Relaxed structures from a DFT study of these cases:
- rutile TiO2 with 1 Lu for Ti and 1 Ta for Ti in 8 formula units; lowest arrangement found, stress-free
- anatase TiO2 with 1 Lu for Ti and 1 Ta for Ti in 8 formula units; lowest arrangement found, stress-free
- α-PbO2-type TiO2 with 1 Lu for Ti and 1 Ta for Ti in 8 formula units; lowest arrangement found, stress-free

They can include metastable forms, forms that only their symmetry keeps from distorting, and reference structures, such as a clean host or a free molecule. Many lattices were held, and may come from another functional. Learned potentials proposed many of the starting structures, and made any amorphous part.

A crystal, started in the rutile structure (LuTaTi6O16), loosely relaxed in PBEsol with the lattice free:
{"group": "Cm", "cell": {"a": 13.76, "b": 6.537, "c": 6.659, "beta": 118.66}, "sites": [["Lu", "2a", 0.381, 0, 0.8854], ["O", "2a", 0.1238, 0.5, 0.433], ["O", "2a", 0.1271, 0.5, 0.8216], ["O", "2a", 0.1296, 0, 0.9377], ["O", "2a", 0.1297, 0, 0.3317], ["O", "2a", 0.3751, 0, 0.5606], ["O", "2a", 0.3763, 0, 0.1977], ["O", "2a", 0.3774, 0.5, 0.6926], ["O", "2a", 0.3807, 0.5, 0.0794], ["O", "4b", 0.0195, 0.2939, 0.0201], ["O", "4b", 0.2399, 0.2047, 0.7428], ["O", "4b", 0.2555, 0.3054, 0.2571], ["O", "4b", 0.4974, 0.3036, 0.5021], ["Ta", "2a", 0.1225, 0, 0.6376], ["Ti", "2a", 0.1284, 0.5, 0.1003], ["Ti", "2a", 0.2432, 0.5, 0.7192], ["Ti", "2a", 0.2506, 0, 0.2706], ["Ti", "2a", 0.3699, 0.5, 0.3532], ["Ti", "2a", 0.4945, 0, 0.4853], ["Ti", "2a", 0.497, 0.5, 0.9997]]}

A crystal, started in the rutile structure (LuTaTi6O16), relaxed in PBEsol with the lattice free:
{"group": "Cm", "cell": {"a": 13.763, "b": 6.527, "c": 6.695, "beta": 118.96}, "sites": [["Lu", "2a", 0.3889, 0.5, 0.3717], ["O", "2a", 0.1354, 0, 0.9251], ["O", "2a", 0.137, 0, 0.3169], ["O", "2a", 0.1391, 0.5, 0.4315], ["O", "2a", 0.1427, 0.5, 0.8208], ["O", "2a", 0.3867, 0, 0.1733], ["O", "2a", 0.3884, 0.5, 0.6894], ["O", "2a", 0.3888, 0.5, 0.0543], ["O", "2a", 0.3891, 0, 0.5636], ["O", "4b", 0.0103, 0.3055, 0.9951], ["O", "4b", 0.0293, 0.204, 0.5133], ["O", "4b", 0.2475, 0.2987, 0.2339], ["O", "4b", 0.2674, 0.1947, 0.7495], ["Ta", "2a", 0.2626, 0, 0.2351], ["Ti", "2a", 0.009, 0, 0.978], ["Ti", "2a", 0.0241, 0.5, 0.5327], ["Ti", "2a", 0.1303, 0.5, 0.1482], ["Ti", "2a", 0.1395, 0, 0.6005], ["Ti", "2a", 0.2678, 0.5, 0.7647], ["Ti", "2a", 0.3859, 0, 0.8732]]}

A crystal, started in the rutile structure (LuTaTi6O16), relaxed in r2SCAN+rVV10 with the lattice free:
{"group": "Cm", "cell": {"a": 13.782, "b": 6.523, "c": 6.665, "beta": 118.78}, "sites": [["Lu", "2a", 0.3889, 0.5, 0.372], ["O", "2a", 0.1359, 0, 0.9242], ["O", "2a", 0.1371, 0, 0.3174], ["O", "2a", 0.1397, 0.5, 0.4311], ["O", "2a", 0.1422, 0.5, 0.8214], ["O", "2a", 0.387, 0, 0.1744], ["O", "2a", 0.3886, 0.5, 0.6899], ["O", "2a", 0.3886, 0.5, 0.0542], ["O", "2a", 0.3891, 0, 0.5644], ["O", "4b", 0.0105, 0.3054, 0.9952], ["O", "4b", 0.0289, 0.2042, 0.5129], ["O", "4b", 0.248, 0.2985, 0.2341], ["O", "4b", 0.2672, 0.1948, 0.7498], ["Ta", "2a", 0.2621, 0, 0.2354], ["Ti", "2a", 0.0086, 0, 0.9804], ["Ti", "2a", 0.0239, 0.5, 0.5302], ["Ti", "2a", 0.1307, 0.5, 0.1441], ["Ti", "2a", 0.1392, 0, 0.6046], ["Ti", "2a", 0.2672, 0.5, 0.7624], ["Ti", "2a", 0.386, 0, 0.8723]]}

A crystal, started in the rutile structure (LuTaTi6O16), relaxed in LDA with the lattice free:
{"group": "Cm", "cell": {"a": 13.65, "b": 6.483, "c": 6.606, "beta": 118.86}, "sites": [["Lu", "2a", 0.3891, 0.5, 0.3726], ["O", "2a", 0.1355, 0, 0.9224], ["O", "2a", 0.137, 0, 0.3171], ["O", "2a", 0.1397, 0.5, 0.4313], ["O", "2a", 0.1421, 0.5, 0.8225], ["O", "2a", 0.3878, 0.5, 0.6891], ["O", "2a", 0.3888, 0, 0.1766], ["O", "2a", 0.389, 0.5, 0.0551], ["O", "2a", 0.3891, 0, 0.5657], ["O", "4b", 0.0104, 0.3048, 0.9946], ["O", "4b", 0.0293, 0.2046, 0.5135], ["O", "4b", 0.2477, 0.2989, 0.2331], ["O", "4b", 0.2674, 0.1951, 0.751], ["Ta", "2a", 0.2621, 0, 0.2355], ["Ti", "2a", 0.0084, 0, 0.9816], ["Ti", "2a", 0.0232, 0.5, 0.5275], ["Ti", "2a", 0.1305, 0.5, 0.1412], ["Ti", "2a", 0.1398, 0, 0.6071], ["Ti", "2a", 0.2663, 0.5, 0.761], ["Ti", "2a", 0.3863, 0, 0.872]]}

A crystal, started in the columbite structure (LuTaTi6O16), loosely relaxed in PBEsol with the lattice free:
{"group": "C2", "cell": {"a": 9.303, "b": 11.127, "c": 4.947, "beta": 91.15}, "sites": [["Lu", "2b", 0, 0.6018, 0.5], ["O", "4c", 0.1102, 0.0575, 0.8306], ["O", "4c", 0.1135, 0.9425, 0.3261], ["O", "4c", 0.1159, 0.4385, 0.3357], ["O", "4c", 0.1224, 0.5577, 0.8605], ["O", "4c", 0.1313, 0.8081, 0.8117], ["O", "4c", 0.132, 0.3105, 0.8318], ["O", "4c", 0.1328, 0.1909, 0.332], ["O", "4c", 0.1548, 0.7035, 0.3061], ["Ta", "2a", 0, 0.4156, 0], ["Ti", "2a", 0, 0.9082, 0], ["Ti", "2b", 0, 0.0911, 0.5], ["Ti", "4c", 0.24, 0.162, 0.0004], ["Ti", "4c", 0.244, 0.838, 0.4936]]}

A crystal, started in the columbite structure (1 Lu, 16 O, 1 Ta and 6 Ti atoms), loosely relaxed in PBEsol with the lattice free:
24
Lattice="-0.0212 0.003 4.9476 4.6628 5.5849 -0.0163 -4.6348 5.5617 0.0229" pbc="T T T"
O 3.722 5.004 0.29
O -1.328 2.124 0.401
O -1.283 7.613 0.443
O -1.131 4.876 0.45
Ta -0.026 0.972 1.223
Ti -2.331 3.748 1.269
Lu 2.281 3.838 1.263
Ti -0.059 6.515 1.336
O 1.225 2.08 2.115
O -3.619 4.885 2.082
O 1.213 7.683 2.119
O 0.834 5.011 2.202
O 3.498 6.19 2.804
O -1.349 3.402 2.875
O -1.16 6.244 2.921
O -1.206 8.957 3.06
Ti -0.111 4.545 3.742
Ti 2.178 7.327 3.715
Ti 0.029 10.1 3.724
Ti -2.301 7.387 3.79
O 1.116 3.396 4.436
O -3.578 6.229 4.567
O 1.033 6.199 4.646
O 1.26 8.965 4.56

A crystal, started in the columbite structure (LuTaTi6O16), loosely relaxed in PBEsol with the lattice free:
{"group": "C2", "cell": {"a": 9.282, "b": 11.136, "c": 4.959, "beta": 90.87}, "sites": [["Lu", "2a", 0, 0.9068, 0], ["O", "4c", 0.1123, 0.4427, 0.3331], ["O", "4c", 0.1126, 0.5582, 0.8282], ["O", "4c", 0.1157, 0.065, 0.8294], ["O", "4c", 0.1225, 0.9434, 0.3627], ["O", "4c", 0.1304, 0.1872, 0.3295], ["O", "4c", 0.1325, 0.693, 0.3181], ["O", "4c", 0.1354, 0.308, 0.8336], ["O", "4c", 0.1529, 0.7979, 0.8123], ["Ta", "2a", 0, 0.4129, 0], ["Ti", "2b", 0, 0.0872, 0.5], ["Ti", "2b", 0, 0.597, 0.5], ["Ti", "4c", 0.245, 0.1611, 0.012], ["Ti", "4c", 0.2478, 0.8353, 0.5011]]}

A crystal, started in the columbite structure (1 Lu, 16 O, 1 Ta and 6 Ti atoms), loosely relaxed in PBEsol with the lattice free:
24
Lattice="0.0318 -0.0045 4.9547 4.6562 5.5851 0.0244 -4.6236 5.558 -0.0345" pbc="T T T"
O -1.424 7.833 0.28
O -1.226 2.127 0.431
O -1.084 4.851 0.397
O 3.579 4.931 0.377
Ti 0.096 0.962 1.225
Ti 2.305 3.793 1.18
Ti -2.294 3.805 1.268
Lu -0.041 6.617 1.261
O 1.248 2.117 2.062
O -3.575 4.917 2.064
O 1.075 4.858 2.102
O 1.426 7.828 2.164
O -1.199 8.995 2.784
O -1.209 3.458 2.889
O 3.651 6.197 2.894
O -1.13 6.189 3.048
Ti 0.029 4.601 3.704
Ti -2.336 7.385 3.695
Ti 0.001 10.088 3.703
Ta 2.425 7.395 3.752
O 1.152 6.189 4.443
O -3.574 6.205 4.534
O 1.229 3.496 4.554
O 1.293 8.996 4.618

A crystal, started in the columbite structure (LuTaTi6O16), relaxed in PBEsol with the lattice free:
{"group": "C2", "cell": {"a": 9.278, "b": 11.105, "c": 4.958, "beta": 91.08}, "sites": [["Lu", "2a", 0, 0.4046, 0], ["O", "4c", 0.109, 0.9461, 0.332], ["O", "4c", 0.1145, 0.5655, 0.831], ["O", "4c", 0.1162, 0.0597, 0.8277], ["O", "4c", 0.1235, 0.4457, 0.3603], ["O", "4c", 0.1291, 0.6899, 0.3352], ["O", "4c", 0.1334, 0.811, 0.8387], ["O", "4c", 0.1342, 0.1968, 0.31], ["O", "4c", 0.1533, 0.2993, 0.802], ["Ta", "2b", 0, 0.0966, 0.5], ["Ti", "2a", 0, 0.9107, 0], ["Ti", "2b", 0, 0.5855, 0.5], ["Ti", "4c", 0.2384, 0.6653, 0.0181], ["Ti", "4c", 0.2454, 0.8403, 0.5028]]}

A crystal, started in the columbite structure (LuTaTi6O16), loosely relaxed in r2SCAN+rVV10 with the lattice free:
{"group": "C2", "cell": {"a": 9.272, "b": 11.098, "c": 4.962, "beta": 91.12}, "sites": [["Lu", "2a", 0, 0.403, 0], ["O", "4c", 0.1092, 0.9467, 0.3317], ["O", "4c", 0.1152, 0.5647, 0.8308], ["O", "4c", 0.1164, 0.0595, 0.8265], ["O", "4c", 0.1239, 0.446, 0.3589], ["O", "4c", 0.1285, 0.6904, 0.3353], ["O", "4c", 0.1332, 0.8109, 0.8393], ["O", "4c", 0.1337, 0.1973, 0.3083], ["O", "4c", 0.1527, 0.2986, 0.7995], ["Ta", "2b", 0, 0.0976, 0.5], ["Ti", "2a", 0, 0.9112, 0], ["Ti", "2b", 0, 0.5851, 0.5], ["Ti", "4c", 0.2378, 0.6651, 0.0181], ["Ti", "4c", 0.245, 0.8406, 0.503]]}

A crystal, started in the columbite structure (LuTaTi6O16), loosely relaxed in LDA with the lattice free:
{"group": "C2", "cell": {"a": 9.23, "b": 10.643, "c": 4.902, "beta": 93.55}, "sites": [["Lu", "2a", 0, 0.3771, 0], ["O", "4c", 0.1099, 0.9579, 0.3401], ["O", "4c", 0.115, 0.0564, 0.8212], ["O", "4c", 0.1157, 0.5519, 0.837], ["O", "4c", 0.1237, 0.6986, 0.3457], ["O", "4c", 0.126, 0.4528, 0.344], ["O", "4c", 0.1296, 0.2789, 0.7198], ["O", "4c", 0.136, 0.206, 0.2493], ["O", "4c", 0.1397, 0.8126, 0.8633], ["Ta", "2b", 0, 0.127, 0.5], ["Ti", "2a", 0, 0.9208, 0], ["Ti", "2b", 0, 0.5786, 0.5], ["Ti", "4c", 0.2316, 0.6586, 0.0356], ["Ti", "4c", 0.2355, 0.8427, 0.5272]]}
